Relaxed structures: P63/mmc Ti(0001) on Fd-3m TiW(111) [bcc (111)]

7 cells of Ti(0001) on 3 of TiW(111), with [5-4-10] along [1-21]; the film is strained by +0.2% and +0.2% in the plane and +0.0% along its normal. The learned potential PET-MAD placed the film on the substrate, for up to three pairs of terminations. DFT then relaxed up to 6 Å on each side of the interface, with the rest of the substrate held and the rest of the film rigid, and the same atoms of each slab alone.

The interface (Ti59W24), relaxed in r2SCAN+rVV10:
83
Lattice="0 7.7663 0 -6.7258 -3.8831 0 0 0 38.4" pbc="T T F"
Ti -4.489 2.585 7.039
Ti -0.005 2.585 7.039
Ti -2.247 6.468 7.039
Ti -4.483 -0.003 7.904
Ti -6.725 3.88 7.904
Ti -2.241 3.88 7.904
W -6.722 1.294 8.656
W -2.238 1.294 8.656
W -4.48 5.177 8.656
W -2.243 -1.295 9.615
W -4.485 2.588 9.615
W -0.001 2.588 9.615
Ti -4.486 -0.001 10.557
Ti -0.002 -0.001 10.557
Ti -2.244 3.882 10.557
Ti -4.484 -2.589 11.466
Ti -2.242 1.294 11.466
Ti 0 5.178 11.466
W -2.242 -1.294 12.364
W -4.484 2.589 12.364
W 0 2.589 12.364
W -4.484 0 13.279
W 0 0 13.279
W -2.242 3.883 13.279
Ti -4.484 -2.589 14.195
Ti -2.242 1.294 14.195
Ti 0 5.178 14.195
Ti -2.242 -1.294 15.11
Ti -4.484 2.589 15.11
Ti 0 2.589 15.11
W -4.481 0 16.033
W -0.005 -0.002 16.035
W -2.244 3.891 16.032
W -4.481 -2.582 16.944
W -2.237 1.292 16.944
W -0.004 5.178 16.943
Ti -4.484 2.592 17.845
Ti 0 2.592 17.802
Ti -2.241 -1.292 17.859
Ti -4.472 -0.011 18.793
Ti -0.024 -0.001 18.792
Ti -2.24 3.909 18.791
W -4.51 -2.579 19.65
W -6.721 1.274 19.649
W -2.225 1.317 19.649
W -4.486 2.594 20.455
W -0.002 2.595 20.536
W -2.244 -1.289 20.576
Ti -6.507 -3.685 21.643
Ti -4.76 0.101 21.644
Ti -2.189 3.603 21.644
Ti -2.252 0.836 22.339
Ti -4.08 5.407 22.339
Ti -0.399 5.424 22.34
Ti -4.485 2.594 22.943
Ti 0 2.594 23.514
Ti -3.851 -0.62 24.517
Ti -0.856 -0.231 24.519
Ti -2.018 4.746 24.518
Ti -5.944 1.34 24.743
Ti -2.669 1.955 24.744
Ti -4.838 4.484 24.744
Ti -6.406 -2.955 26.846
Ti -5.445 -0.182 26.846
Ti -2.562 0.373 26.846
Ti -4.484 2.592 26.846
Ti -1.601 3.147 26.846
Ti -3.523 5.366 26.846
Ti -0.641 5.92 26.846
Ti -6.725 -1.29 29.203
Ti -3.842 -0.736 29.203
Ti -0.96 -0.181 29.203
Ti -5.764 1.483 29.203
Ti -2.882 2.038 29.203
Ti -4.803 4.257 29.203
Ti -1.921 4.812 29.203
Ti -6.4 -2.946 31.371
Ti -5.439 -0.172 31.371
Ti -2.557 0.383 31.371
Ti -4.478 2.602 31.371
Ti -1.596 3.156 31.371
Ti -3.517 5.375 31.371
Ti -0.635 5.93 31.371

The strained slab of P63/mmc Ti(0001) alone (Ti35), relaxed in r2SCAN+rVV10:
35
Lattice="0 7.7663 0 -6.7258 -3.8831 0 0 0 22.4" pbc="T T F"
Ti -6.4 -2.952 6.694
Ti -5.44 -0.176 6.694
Ti -2.559 0.377 6.693
Ti -4.481 2.597 6.692
Ti -1.597 3.152 6.694
Ti -3.518 5.367 6.696
Ti -0.637 5.924 6.695
Ti -6.721 -1.287 8.843
Ti -3.838 -0.733 8.843
Ti -0.957 -0.177 8.843
Ti -5.76 1.487 8.844
Ti -2.879 2.042 8.842
Ti -4.801 4.259 8.845
Ti -1.917 4.814 8.846
Ti -6.396 -2.951 11.201
Ti -5.436 -0.177 11.201
Ti -2.553 0.377 11.201
Ti -4.475 2.596 11.201
Ti -1.592 3.151 11.201
Ti -3.514 5.37 11.201
Ti -0.631 5.925 11.201
Ti -6.716 -1.286 13.559
Ti -3.833 -0.731 13.559
Ti -0.951 -0.177 13.559
Ti -5.755 1.488 13.559
Ti -2.872 2.042 13.559
Ti -4.794 4.261 13.559
Ti -1.912 4.816 13.559
Ti -6.391 -2.941 15.726
Ti -5.43 -0.168 15.726
Ti -2.547 0.387 15.726
Ti -4.469 2.606 15.726
Ti -1.587 3.161 15.726
Ti -3.508 5.38 15.726
Ti -0.626 5.935 15.726

The interface (Ti59W24), relaxed in r2SCAN+rVV10:
83
Lattice="0 7.7663 0 -6.7258 -3.8831 0 0 0 38.4" pbc="T T F"
Ti -4.48 -0.002 7.002
Ti -6.722 3.881 7.002
Ti -2.238 3.881 7.002
W -6.721 1.287 7.999
W -2.237 1.287 7.999
W -4.479 5.17 7.999
W -6.722 -1.299 8.694
W -4.48 2.584 8.694
W -2.239 6.467 8.694
Ti -4.484 0 9.669
Ti 0 0 9.669
Ti -2.242 3.883 9.669
Ti -4.484 -2.589 10.613
Ti -2.242 1.294 10.613
Ti 0 5.177 10.613
W -2.243 -1.295 11.506
W -4.484 2.588 11.506
W -0.001 2.588 11.506
W -4.484 0 12.415
W 0 0 12.415
W -2.242 3.883 12.415
Ti -4.484 -2.589 13.33
Ti -2.242 1.294 13.33
Ti 0 5.178 13.33
Ti -2.242 -1.294 14.245
Ti -4.484 2.589 14.245
Ti 0 2.589 14.245
W -4.484 0 15.16
W 0 0 15.16
W -2.242 3.883 15.16
W -6.724 1.291 16.084
W -2.238 1.296 16.083
W -4.478 5.175 16.084
Ti -4.474 2.593 16.998
Ti -0.005 2.591 16.999
Ti -2.237 6.461 16.997
Ti 0 0.001 17.841
Ti -4.482 0.001 17.881
Ti -2.241 3.884 17.933
W -4.488 -2.589 18.834
W -6.722 1.301 18.833
W -2.235 1.291 18.832
W -4.457 2.599 19.684
W -0.016 2.605 19.683
W -2.241 6.45 19.683
Ti -6.723 -3.881 20.443
Ti -4.481 0.004 20.591
Ti -2.237 3.887 20.701
Ti -4.879 -2.568 21.76
Ti -2.053 0.944 21.757
Ti -6.505 1.636 21.759
Ti -4.038 2.735 22.377
Ti -0.339 2.904 22.375
Ti -2.333 6.023 22.377
Ti -4.479 0.003 22.985
Ti -6.721 -3.877 23.848
Ti -1.996 2.166 24.551
Ti -3.849 4.539 24.551
Ti -0.865 4.959 24.551
Ti -5.913 -1.224 24.772
Ti -2.697 -0.623 24.772
Ti -4.825 1.862 24.772
Ti -5.439 -2.77 26.88
Ti -4.478 0.004 26.88
Ti -1.595 0.559 26.88
Ti -6.4 2.223 26.88
Ti -3.517 2.777 26.88
Ti -0.635 3.332 26.88
Ti -2.556 5.551 26.88
Ti -6.719 -3.878 29.237
Ti -5.758 -1.105 29.237
Ti -2.876 -0.55 29.237
Ti -4.797 1.669 29.237
Ti -1.915 2.224 29.237
Ti -3.836 4.442 29.237
Ti -0.954 4.997 29.237
Ti -5.433 -2.76 31.405
Ti -4.472 0.014 31.405
Ti -1.59 0.568 31.405
Ti -6.394 2.233 31.405
Ti -3.511 2.787 31.405
Ti -0.629 3.342 31.405
Ti -2.551 5.561 31.405

The interface (Ti59W24), relaxed in r2SCAN+rVV10:
83
Lattice="0 7.7663 0 -6.7258 -3.8831 0 0 0 38.4" pbc="T T F"
W -4.483 -0.005 7.102
W -2.241 3.878 7.102
W 0.001 7.761 7.102
W -6.722 1.29 7.812
W -2.239 1.29 7.812
W -4.48 5.173 7.812
Ti -6.723 -1.298 8.499
Ti -4.481 2.585 8.499
Ti -2.24 6.468 8.499
Ti -4.484 -0.001 9.574
Ti -2.242 3.882 9.574
Ti 0 7.765 9.574
W -2.243 1.292 10.468
W -4.485 5.175 10.468
W -0.001 5.176 10.468
W -2.243 -1.295 11.374
W -4.485 2.588 11.374
W -0.001 2.588 11.374
Ti -4.484 0 12.28
Ti 0 0 12.28
Ti -2.242 3.883 12.28
Ti -4.484 -2.589 13.195
Ti -2.242 1.294 13.195
Ti 0 5.178 13.195
W -2.242 -1.294 14.111
W -4.484 2.589 14.111
W 0 2.589 14.111
W -4.484 0 15.026
W 0 0 15.026
W -2.242 3.883 15.026
Ti -4.48 -2.587 15.946
Ti -6.723 1.289 15.948
Ti -2.247 1.296 15.948
Ti -6.698 -1.287 16.849
Ti -2.264 -1.267 16.848
Ti -4.498 2.563 16.849
W -0.002 0.005 17.729
W -2.244 3.887 17.697
W -4.485 0.003 17.802
W -2.224 1.323 18.666
W -4.47 5.154 18.666
W -0.03 5.183 18.667
Ti -6.661 -1.267 19.641
Ti -2.295 -1.246 19.637
Ti -4.494 2.525 19.639
Ti -2.241 3.888 20.25
Ti -6.721 -3.88 20.327
Ti -4.481 0.005 20.698
Ti -2.046 1.611 21.557
Ti -4.307 4.86 21.559
Ti -0.362 5.192 21.555
Ti -6.278 -1.119 22.377
Ti -2.608 -0.989 22.376
Ti -4.555 2.122 22.377
Ti -6.722 -3.878 22.767
Ti -2.24 3.889 23.726
Ti -4.235 -1.734 24.448
Ti -6.111 0.66 24.449
Ti -3.097 1.088 24.448
Ti -0.349 1.839 24.673
Ti -4.96 3.278 24.673
Ti -1.408 6.551 24.674
Ti -6.723 -3.878 26.785
Ti -5.763 -1.104 26.785
Ti -2.88 -0.549 26.785
Ti -4.802 1.669 26.785
Ti -1.919 2.224 26.785
Ti -3.841 4.443 26.785
Ti -0.958 4.998 26.785
Ti -4.16 -1.658 29.142
Ti -6.082 0.561 29.142
Ti -3.199 1.115 29.142
Ti -0.317 1.67 29.142
Ti -5.121 3.334 29.142
Ti -2.239 3.889 29.142
Ti -1.278 6.663 29.142
Ti -6.718 -3.868 31.31
Ti -5.757 -1.094 31.31
Ti -2.874 -0.54 31.31
Ti -4.796 1.679 31.31
Ti -1.914 2.234 31.31
Ti -3.835 4.453 31.31
Ti -0.953 5.008 31.31
